Relaxed structures from a DFT study of interstitial H at the 90° Shockley partial in Si (Fd-3m)

They can include metastable forms and reference structures, such as a clean host or a free molecule. Learned potentials proposed many of the starting structures, and made any amorphous part.

The defect in the dipole's cell (HSi576, charge -1), relaxed in r2SCAN:
577
Lattice="18.8602 -18.9094 0.0129 21.0645 18.9094 -0.0214 0 0 15.3992" pbc="T T T"
Si 19.647 -16.149 0.023
Si 21.833 -15.346 0.023
Si 15.072 -13.001 0.015
Si 21.741 -12.989 0.016
Si 17.293 -12.205 0.018
Si 23.925 -12.158 0.014
Si 10.544 -9.88 0.015
Si 17.261 -9.841 0.014
Si 23.901 -9.816 0.01
Si 19.486 -9.054 0.014
Si 19.515 -6.695 0.014
Si 26.13 -6.694 0.002
Si 8.258 -5.888 0.01
Si 15.066 -5.902 0.007
Si 21.741 -5.904 0.012
Si 28.344 -5.931 0.021
Si 28.392 -3.588 0.04
Si 8.184 -3.513 0
Si 15.163 -3.535 0.007
Si 21.838 -3.547 0.016
Si 3.683 -2.758 0.022
Si 17.436 -2.76 0.008
Si 24.067 -2.755 0.011
Si 17.727 -0.409 0.016
Si 24.302 -0.4 0.011
Si 1.113 0.401 0.047
Si 19.962 0.399 0.003
Si 20.25 2.749 0.01
Si 26.981 2.705 -0.009
Si 34.02 2.697 0.014
Si 7.34 2.792 0.003
Si 13.74 2.894 0.018
Si 29.325 3.386 0.01
Si 22.499 3.546 0.011
Si 36.226 3.545 0.005
Si 15.95 3.604 0.008
Si 29.355 5.795 0.004
Si 16.014 5.939 0.007
Si 22.612 5.904 0.007
Si 31.602 6.625 -0.006
Si 18.223 6.713 0.004
Si 24.857 6.678 0.009
Si 24.889 9.045 0.004
Si 18.246 9.06 0.003
Si 13.851 9.829 0.015
Si 27.127 9.822 0.01
Si 20.455 9.851 -0.002
Si 13.831 12.162 0.038
Si 20.422 12.206 -0.005
Si 27.102 12.199 0
Si 16.025 12.949 -0.015
Si 22.632 12.995 -0.004
Si 22.539 15.353 -0.006
Si 18.113 16.135 -0.009
Si 30.607 -2.864 0.11
Si 3.368 -0.397 0.091
Si 7.63 0.428 0.074
Si 13.343 0.612 0.265
Si 31.121 -0.614 0.559
Si 11.131 0.617 1.258
Si 33.313 -0.601 1.649
Si 11.717 -3.429 1.808
Si 10.576 2.869 1.761
Si 16.327 -16.149 1.944
Si 18.527 -15.346 1.947
Si 18.424 -12.99 1.941
Si 25.025 -12.958 1.925
Si 13.893 -12.264 1.938
Si 20.63 -12.198 1.939
Si 13.889 -9.871 1.93
Si 20.597 -9.842 1.936
Si 27.187 -9.817 1.907
Si 16.129 -9.068 1.941
Si 29.405 -9.094 1.924
Si 9.429 -9.05 1.941
Si 22.804 -9.041 1.937
Si 29.403 -6.776 1.93
Si 16.162 -6.692 1.944
Si 22.832 -6.692 1.935
Si 9.433 -6.644 1.93
Si 18.408 -5.912 1.941
Si 25.046 -5.908 1.927
Si 11.685 -5.83 1.87
Si 25.13 -3.557 1.933
Si 18.508 -3.548 1.946
Si 33.747 -2.887 1.918
Si 20.756 -2.754 1.94
Si 14.053 -2.704 1.911
Si 20.987 -0.398 1.948
Si 27.562 -0.425 1.907
Si 23.231 0.404 1.928
Si 37.735 0.403 1.929
Si 23.597 2.748 1.934
Si 4.079 2.76 1.938
Si 16.962 2.752 1.937
Si 32.73 3.373 1.925
Si 19.185 3.549 1.938
Si 25.892 3.507 1.936
Si 6.228 3.609 1.909
Si 12.709 3.732 1.922
Si 32.716 5.788 1.918
Si 19.293 5.905 1.931
Si 25.977 5.877 1.932
Si 12.733 6.04 1.928
Si 28.248 6.614 1.946
Si 14.949 6.739 1.931
Si 21.517 6.7 1.931
Si 8.342 6.77 1.863
Si 28.266 9.017 1.931
Si 14.954 9.066 1.936
Si 21.553 9.06 1.927
Si 23.779 9.847 1.927
Si 17.152 9.851 1.927
Si 17.118 12.195 1.924
Si 23.755 12.211 1.925
Si 19.311 12.99 1.922
Si 25.979 13.006 1.925
Si 19.216 15.34 1.916
Si 21.402 16.143 1.918
Si 21.101 18.503 1.935
Si 31.598 -6.014 2.001
Si 31.577 -3.691 2.049
Si 4.835 -3.536 1.95
Si 27.346 -2.785 1.957
Si 7.059 -2.708 1.959
Si 14.522 -0.375 2.011
Si 4.489 0.414 2.012
Si 16.739 0.398 1.965
Si 30.374 2.628 2.004
Si 6.799 -0.34 2.113
Si 29.786 0.319 2.235
Si 11.232 -0.343 3.465
Si 34.261 0.328 3.671
Si 9.468 3.685 3.698
Si 26.087 -9.068 3.84
Si 12.774 -9.039 3.848
Si 12.789 -6.639 3.826
Si 28.305 -6.04 3.85
Si 10.658 -2.651 3.756
Si 24.279 -0.402 3.847
Si 36.572 -0.415 3.784
Si 26.503 0.365 3.816
Si 33.985 2.693 3.825
Si 13.681 2.784 3.829
Si 36.208 3.525 3.837
Si 9.45 6.01 3.765
Si 24.906 9.064 3.849
Si 27.149 9.855 3.848
Si 20.412 12.197 3.849
Si 27.146 12.248 3.844
Si 22.62 12.986 3.848
Si 22.52 15.343 3.844
Si 18.108 16.147 3.836
Si 19.647 -16.149 3.874
Si 21.832 -15.344 3.873
Si 15.062 -13.018 3.859
Si 21.734 -12.993 3.865
Si 17.285 -12.218 3.863
Si 23.925 -12.194 3.859
Si 10.545 -9.88 3.862
Si 17.26 -9.853 3.861
Si 23.889 -9.851 3.858
Si 19.485 -9.063 3.861
Si 19.518 -6.703 3.86
Si 26.09 -6.741 3.851
Si 15.05 -5.875 3.867
Si 21.742 -5.905 3.859
Si 8.322 -5.809 3.864
Si 28.325 -3.733 3.858
Si 34.813 -3.603 3.874
Si 15.121 -3.497 3.874
Si 21.842 -3.55 3.858
Si 8.311 -3.393 3.856
Si 3.657 -2.768 3.867
Si 24.067 -2.758 3.855
Si 17.412 -2.746 3.874
Si 3.338 -0.406 3.879
Si 17.695 -0.395 3.937
Si 1.104 0.402 3.863
Si 13.427 0.425 3.904
Si 19.954 0.401 3.9
Si 26.976 2.696 3.882
Si 20.257 2.751 3.863
Si 7.296 2.892 3.86
Si 15.899 3.549 3.857
Si 22.507 3.549 3.858
Si 29.352 5.812 3.903
Si 15.993 5.9 3.853
Si 22.62 5.911 3.854
Si 31.606 6.624 3.852
Si 18.205 6.692 3.855
Si 24.867 6.692 3.852
Si 11.642 6.774 3.851
Si 18.235 9.044 3.851
Si 11.639 9.093 3.856
Si 13.858 9.813 3.867
Si 20.444 9.841 3.853
Si 13.844 12.135 3.89
Si 16.019 12.963 3.856
Si 30.464 -2.88 3.981
Si 29.318 3.413 3.954
Si 7.711 0.603 4.126
Si 29.895 -0.626 4.445
Si 9.91 0.608 5.128
Si 27.708 -0.614 5.547
Si 10.445 2.853 5.63
Si 11.707 -3.439 5.742
Si 33.44 -0.42 5.716
Si 37.667 0.386 5.731
Si 8.355 6.75 5.715
Si 16.293 -16.163 5.791
Si 18.502 -15.363 5.795
Si 18.41 -13.003 5.792
Si 25.023 -12.944 5.798
Si 13.938 -12.215 5.785
Si 20.619 -12.211 5.791
Si 20.585 -9.854 5.789
Si 13.913 -9.839 5.772
Si 27.193 -9.827 5.76
Si 9.429 -9.054 5.788
Si 16.148 -9.053 5.784
Si 22.793 -9.06 5.782
Si 29.399 -9.065 5.791
Si 9.433 -6.652 5.786
Si 16.179 -6.685 5.781
Si 22.815 -6.713 5.785
Si 29.397 -6.744 5.796
Si 31.604 -6.008 5.818
Si 18.423 -5.908 5.785
Si 25.026 -5.94 5.778
Si 11.679 -5.837 5.765
Si 4.821 -3.555 5.781
Si 25.088 -3.604 5.782
Si 18.528 -3.549 5.785
Si 27.299 -2.897 5.766
Si 20.777 -2.751 5.787
Si 33.7 -2.786 5.777
Si 7.029 -2.712 5.772
Si 14.013 -2.698 5.823
Si 21.05 -0.4 5.801
Si 4.328 0.407 5.824
Si 23.286 0.405 5.79
Si 16.947 2.749 5.789
Si 4.08 2.772 5.785
Si 23.592 2.754 5.786
Si 19.18 3.543 5.785
Si 25.867 3.527 5.786
Si 32.858 3.493 5.786
Si 6.236 3.63 5.803
Si 12.656 3.587 5.757
Si 12.701 5.932 5.763
Si 19.29 5.902 5.78
Si 25.968 5.894 5.781
Si 32.783 5.868 5.773
Si 14.918 6.686 5.777
Si 21.517 6.693 5.78
Si 28.225 6.663 5.797
Si 14.943 9.02 5.782
Si 28.255 9.047 5.781
Si 21.552 9.053 5.776
Si 17.142 9.826 5.776
Si 23.778 9.837 5.775
Si 17.116 12.172 5.773
Si 23.749 12.201 5.77
Si 19.304 12.993 5.77
Si 25.973 12.99 5.769
Si 19.212 15.351 5.768
Si 21.402 16.148 5.769
Si 21.087 18.51 5.755
Si 31.578 -3.686 5.855
Si 6.533 -0.376 5.883
Si 16.573 0.407 5.859
Si 30.629 2.672 5.855
Si 14.254 -0.335 5.954
Si 31.235 0.36 6.05
Si 9.814 -0.374 7.312
Si 10.407 -2.684 7.598
Si 26.767 0.332 7.567
Si 9.462 3.678 7.589
Si 9.439 6.001 7.643
Si 19.641 -16.151 7.719
Si 21.828 -15.349 7.721
Si 15.066 -13.011 7.716
Si 21.738 -12.992 7.715
Si 17.288 -12.21 7.718
Si 23.921 -12.161 7.714
Si 10.549 -9.873 7.715
Si 17.261 -9.843 7.715
Si 23.897 -9.82 7.71
Si 12.784 -9.058 7.699
Si 19.486 -9.054 7.714
Si 26.103 -9.039 7.686
Si 12.813 -6.672 7.676
Si 19.52 -6.693 7.715
Si 26.124 -6.7 7.701
Si 8.259 -5.888 7.71
Si 15.069 -5.899 7.708
Si 21.748 -5.9 7.713
Si 28.335 -5.94 7.719
Si 28.382 -3.601 7.719
Si 34.798 -3.603 7.694
Si 8.185 -3.513 7.7
Si 15.166 -3.533 7.708
Si 21.853 -3.54 7.714
Si 3.682 -2.759 7.719
Si 17.44 -2.758 7.711
Si 24.088 -2.747 7.707
Si 17.735 -0.408 7.721
Si 24.444 -0.403 7.653
Si 36.675 -0.407 7.693
Si 34.43 0.318 7.704
Si 1.095 0.397 7.726
Si 19.975 0.398 7.71
Si 20.255 2.748 7.711
Si 27.021 2.694 7.668
Si 34.007 2.673 7.715
Si 7.339 2.791 7.703
Si 13.739 2.895 7.719
Si 29.33 3.438 7.712
Si 22.505 3.544 7.713
Si 36.212 3.531 7.706
Si 15.948 3.606 7.71
Si 29.359 5.83 7.704
Si 16.013 5.94 7.708
Si 22.614 5.903 7.707
Si 31.611 6.634 7.697
Si 11.642 6.746 7.684
Si 18.221 6.716 7.704
Si 24.86 6.678 7.709
Si 24.891 9.045 7.704
Si 11.64 9.07 7.692
Si 18.245 9.062 7.703
Si 13.858 9.801 7.702
Si 27.128 9.824 7.711
Si 20.453 9.854 7.699
Si 13.843 12.123 7.714
Si 20.42 12.21 7.696
Si 27.103 12.2 7.7
Si 16.016 12.963 7.688
Si 22.63 12.997 7.695
Si 22.537 15.355 7.693
Si 18.102 16.143 7.691
Si 30.594 -2.879 7.811
Si 3.357 -0.398 7.778
Si 7.631 0.427 7.773
Si 13.339 0.613 7.968
Si 31.081 -0.608 8.186
Si 11.129 0.618 8.96
Si 11.717 -3.428 9.508
Si 33.168 -0.591 9.547
Si 10.574 2.87 9.463
Si 16.326 -16.15 9.642
Si 18.525 -15.346 9.645
Si 18.425 -12.989 9.64
Si 25.022 -12.959 9.625
Si 13.895 -12.265 9.64
Si 20.631 -12.196 9.639
Si 13.892 -9.871 9.631
Si 20.6 -9.84 9.636
Si 27.183 -9.818 9.609
Si 16.131 -9.067 9.641
Si 29.395 -9.088 9.63
Si 9.431 -9.049 9.642
Si 22.808 -9.037 9.637
Si 29.392 -6.769 9.638
Si 16.166 -6.69 9.643
Si 22.84 -6.687 9.637
Si 9.434 -6.643 9.63
Si 18.413 -5.908 9.641
Si 25.055 -5.9 9.629
Si 11.685 -5.829 9.57
Si 4.834 -3.536 9.649
Si 18.519 -3.544 9.645
Si 25.148 -3.548 9.633
Si 33.72 -2.87 9.636
Si 20.771 -2.75 9.638
Si 27.366 -2.777 9.647
Si 14.053 -2.704 9.611
Si 21.049 -0.398 9.629
Si 27.614 -0.428 9.612
Si 23.326 0.39 9.59
Si 37.736 0.403 9.607
Si 23.619 2.741 9.625
Si 4.075 2.76 9.636
Si 16.962 2.754 9.638
Si 32.735 3.371 9.627
Si 19.187 3.549 9.636
Si 25.913 3.49 9.619
Si 6.225 3.608 9.607
Si 12.708 3.732 9.623
Si 32.72 5.787 9.622
Si 19.293 5.905 9.63
Si 25.987 5.866 9.622
Si 12.732 6.04 9.63
Si 14.948 6.739 9.633
Si 21.518 6.7 9.629
Si 8.338 6.769 9.564
Si 28.266 9.022 9.634
Si 14.954 9.066 9.638
Si 21.553 9.06 9.626
Si 23.779 9.847 9.626
Si 17.151 9.855 9.626
Si 17.115 12.199 9.622
Si 23.754 12.212 9.623
Si 19.308 12.995 9.621
Si 25.979 13.006 9.625
Si 19.211 15.345 9.615
Si 21.399 16.145 9.615
Si 21.099 18.505 9.619
Si 31.608 -6.083 9.665
Si 31.598 -3.788 9.701
Si 7.057 -2.708 9.657
Si 14.522 -0.375 9.711
Si 4.482 0.413 9.702
Si 16.738 0.4 9.664
Si 30.384 2.649 9.679
Si 28.251 6.622 9.651
Si 6.794 -0.34 9.808
Si 29.806 0.349 9.839
Si 11.23 -0.343 11.165
Si 34.373 0.333 11.397
Si 9.466 3.686 11.398
Si 12.774 -9.039 11.547
Si 26.101 -9.041 11.541
Si 12.79 -6.639 11.526
Si 10.657 -2.652 11.455
Si 31.086 -0.614 11.52
Si 36.655 -0.392 11.512
Si 1.109 0.406 11.55
Si 26.558 0.378 11.529
Si 33.992 2.686 11.53
Si 13.681 2.783 11.528
Si 22.515 3.542 11.547
Si 36.209 3.523 11.538
Si 22.624 5.906 11.549
Si 9.449 6.011 11.465
Si 24.872 6.683 11.544
Si 18.235 9.043 11.548
Si 24.908 9.059 11.545
Si 20.412 12.197 11.546
Si 27.145 12.247 11.545
Si 22.62 12.987 11.546
Si 22.52 15.344 11.541
Si 18.114 16.158 11.537
Si 19.65 -16.144 11.571
Si 21.835 -15.338 11.572
Si 15.068 -13.02 11.559
Si 21.739 -12.986 11.564
Si 17.29 -12.215 11.563
Si 23.931 -12.182 11.559
Si 10.546 -9.881 11.562
Si 17.264 -9.85 11.561
Si 23.901 -9.835 11.558
Si 19.489 -9.059 11.56
Si 19.524 -6.699 11.56
Si 26.122 -6.705 11.554
Si 28.333 -5.956 11.559
Si 15.051 -5.874 11.565
Si 21.748 -5.899 11.559
Si 8.321 -5.809 11.564
Si 28.386 -3.623 11.568
Si 34.815 -3.595 11.57
Si 15.124 -3.497 11.572
Si 21.856 -3.544 11.559
Si 8.309 -3.393 11.555
Si 30.583 -2.88 11.601
Si 3.656 -2.767 11.565
Si 24.085 -2.751 11.558
Si 17.416 -2.745 11.569
Si 3.339 -0.405 11.572
Si 17.71 -0.395 11.624
Si 24.322 -0.396 11.552
Si 13.425 0.425 11.603
Si 19.977 0.398 11.575
Si 20.264 2.749 11.557
Si 26.99 2.709 11.581
Si 7.294 2.893 11.559
Si 29.33 3.404 11.646
Si 15.898 3.553 11.558
Si 29.358 5.805 11.602
Si 15.991 5.905 11.557
Si 31.608 6.623 11.554
Si 18.205 6.692 11.553
Si 11.641 6.778 11.552
Si 11.639 9.098 11.556
Si 13.86 9.817 11.571
Si 20.444 9.841 11.551
Si 27.15 9.854 11.551
Si 13.847 12.138 11.589
Si 16.023 12.97 11.555
Si 7.705 0.603 11.825
Si 9.907 0.608 12.827
Si 10.444 2.853 13.329
Si 11.707 -3.439 13.44
Si 33.49 -0.399 13.421
Si 37.751 0.402 13.438
Si 8.357 6.756 13.414
Si 16.308 -16.156 13.49
Si 18.513 -15.355 13.496
Si 18.418 -12.997 13.492
Si 25.025 -12.94 13.497
Si 13.936 -12.22 13.482
Si 20.625 -12.204 13.491
Si 13.912 -9.843 13.47
Si 20.591 -9.848 13.488
Si 27.198 -9.819 13.459
Si 9.427 -9.056 13.488
Si 16.147 -9.054 13.483
Si 22.799 -9.052 13.482
Si 29.401 -9.049 13.487
Si 9.432 -6.654 13.485
Si 16.177 -6.686 13.479
Si 22.822 -6.705 13.485
Si 29.405 -6.723 13.493
Si 31.612 -5.989 13.522
Si 18.422 -5.909 13.483
Si 25.034 -5.928 13.48
Si 11.678 -5.838 13.464
Si 31.598 -3.666 13.542
Si 4.819 -3.553 13.481
Si 25.104 -3.59 13.489
Si 18.527 -3.55 13.482
Si 27.317 -2.862 13.495
Si 20.775 -2.752 13.483
Si 33.723 -2.775 13.477
Si 7.028 -2.711 13.472
Si 14.013 -2.698 13.52
Si 27.486 -0.544 13.462
Si 21.041 -0.4 13.491
H 28.947 -0.223 13.523
Si 4.323 0.409 13.524
Si 16.579 0.406 13.548
Si 23.272 0.407 13.478
Si 30.63 2.622 13.538
Si 16.949 2.748 13.485
Si 4.081 2.774 13.485
Si 23.587 2.755 13.484
Si 19.182 3.54 13.479
Si 25.862 3.528 13.483
Si 32.849 3.478 13.481
Si 6.236 3.633 13.502
Si 12.656 3.586 13.455
Si 12.702 5.931 13.461
Si 19.291 5.9 13.477
Si 25.966 5.893 13.48
Si 32.779 5.857 13.474
Si 14.915 6.695 13.482
Si 21.519 6.69 13.475
Si 28.228 6.65 13.498
Si 14.938 9.033 13.492
Si 28.257 9.038 13.482
Si 21.553 9.05 13.473
Si 17.144 9.822 13.474
Si 23.779 9.834 13.472
Si 17.12 12.165 13.467
Si 23.749 12.199 13.467
Si 19.307 12.991 13.47
Si 25.972 12.991 13.469
Si 19.217 15.348 13.462
Si 21.407 16.148 13.47
Si 21.139 18.515 13.466
Si 6.53 -0.375 13.584
Si 14.258 -0.336 13.649
Si 31.235 0.298 13.706
Si 9.813 -0.374 15.011
Si 10.407 -2.684 15.298
Si 34.55 0.372 15.332
Si 9.463 3.679 15.288
Si 9.441 6.003 15.341
Si 12.78 -9.063 15.397
Si 26.107 -9.033 15.385
Si 12.81 -6.676 15.375
Si 34.814 -3.624 15.378
Si 36.754 -0.408 15.381
Si 26.544 0.373 15.379
Si 11.645 6.747 15.379
Si 11.643 9.071 15.384
